Relaxed structures from a DFT study of gaseous GaMe(tBu); name: (tert-butyl)(methyl)gallium

They can include metastable forms and fragments. An ion may have rearranged or come apart. Learned potentials proposed many of the starting structures.

The neutral form of GaMe(tBu) (5 C, 1 Ga and 12 H atoms, doublet), relaxed in ωB97X-D3(BJ):
18
pbc="F F F"
Ga -0.654 -1.21 -1.018
C 0.664 -2.673 -0.68
H 0.673 -3.438 -1.47
H 1.68 -2.257 -0.571
H 0.4 -3.168 0.271
C -1.503 1.513 -0.14
C -0.34 0.528 -0.015
C 0.941 1.136 -0.603
C -0.114 0.149 1.455
H -2.438 1.094 0.265
H -1.288 2.447 0.415
H -1.693 1.787 -1.191
H 1.22 2.058 -0.057
H 1.798 0.445 -0.532
H 0.816 1.413 -1.664
H -1.011 -0.31 1.905
H 0.722 -0.561 1.574
H 0.129 1.046 2.056

The cation of GaMe(tBu) (5 C, 1 Ga and 12 H atoms, charge +1, singlet), relaxed in ωB97X-D3(BJ):
18
pbc="F F F"
Ga 0.167 -1.234 -0.416
C 0.409 -3.036 -1.017
H -0.013 -3.152 -2.028
H 1.483 -3.28 -1.045
H -0.101 -3.731 -0.331
C -1.408 1.123 -0.382
C -0.081 0.604 0.202
C 1.109 1.44 -0.305
C -0.125 0.583 1.741
H -2.277 0.538 -0.041
H -1.56 2.161 -0.039
H -1.406 1.142 -1.484
H 0.979 2.48 0.039
H 2.074 1.085 0.092
H 1.169 1.466 -1.405
H -0.965 -0.014 2.131
H 0.811 0.209 2.186
H -0.266 1.616 2.102

The anion of GaMe(tBu) (5 C, 1 Ga and 12 H atoms, charge -1, singlet), relaxed in ωB97X-D3(BJ):
18
pbc="F F F"
Ga -0.868 -1.224 -1.225
C 0.672 -2.496 -0.603
H 0.822 -3.332 -1.31
H 1.648 -1.998 -0.438
H 0.362 -2.941 0.366
C -1.468 1.505 -0.108
C -0.348 0.469 -0.046
C 0.926 1.063 -0.642
C -0.105 0.065 1.406
H -2.413 1.103 0.302
H -1.221 2.43 0.465
H -1.681 1.805 -1.15
H 1.244 1.996 -0.119
H 1.771 0.355 -0.586
H 0.79 1.328 -1.709
H -0.996 -0.423 1.847
H 0.733 -0.646 1.496
H 0.133 0.942 2.054
